Relaxed surfaces of Rh2In3Sb (Pn-3m)

Miller indices refer to the conventional cell with roughly a = 6.3 Å. A slab's termination, or an adsorbate's site, needn't be the most stable one. Unless it was free, the lattice is the bulk crystal's, which may come from another functional.

A (100) slab (12 In, 8 Rh and 4 Sb atoms), relaxed in RPBE:
24
Lattice="6.4444 0 0 0 6.4444 0 0 0 27.2287" pbc="T T F"
Rh 1.535 4.909 7.417
In 3.209 3.235 8.721
In 3.237 0.007 8.8
Sb 6.412 0.032 8.758
In 6.437 3.207 8.8
Rh 1.62 1.592 10.373
Rh 4.853 4.825 10.373
In 0.004 3.196 12.021
Sb 3.241 3.204 11.974
In 0.017 6.427 11.976
In 3.248 6.44 12.021
Rh 4.851 1.593 13.628
Rh 1.629 4.815 13.601
In 0.026 3.218 15.208
In 3.226 6.418 15.208
In 3.24 3.205 15.252
Sb 0.019 6.426 15.254
Rh 1.631 1.602 16.855
Rh 4.842 4.814 16.855
In 0.015 3.229 18.429
In 3.215 6.429 18.429
In 6.431 0.013 18.508
Sb 3.19 3.254 18.471
Rh 4.758 1.687 19.812

A (100) slab with CO added as an adsorbate (1 C, 12 In, 1 O, 8 Rh and 4 Sb atoms), relaxed in RPBE with the first 17 atoms held:
26
Lattice="6.4444 0 0 0 6.4444 0 0 0 27.2287" pbc="T T F"
Rh 1.535 4.909 6.167
In 3.237 0.007 7.55
Sb 6.412 0.032 7.508
In 3.209 3.235 7.471
In 6.437 3.207 7.55
Rh 1.62 1.592 9.123
Rh 4.853 4.825 9.123
Sb 3.241 3.204 10.724
In 0.017 6.427 10.726
In 0.004 3.196 10.771
In 3.248 6.44 10.771
Rh 4.851 1.593 12.378
Rh 1.629 4.815 12.351
In 0.026 3.218 13.958
In 3.24 3.205 14.002
Sb 0.019 6.426 14.004
In 3.226 6.418 13.958
Rh 1.6 1.583 15.602
Rh 4.861 4.845 15.6
Sb 3.217 3.227 17.219
In 0.069 3.264 17.21
In 0.015 6.428 17.238
In 3.178 6.372 17.21
Rh 4.829 1.609 18.623
C 5.58 0.829 20.158
O 5.989 0.4 21.159
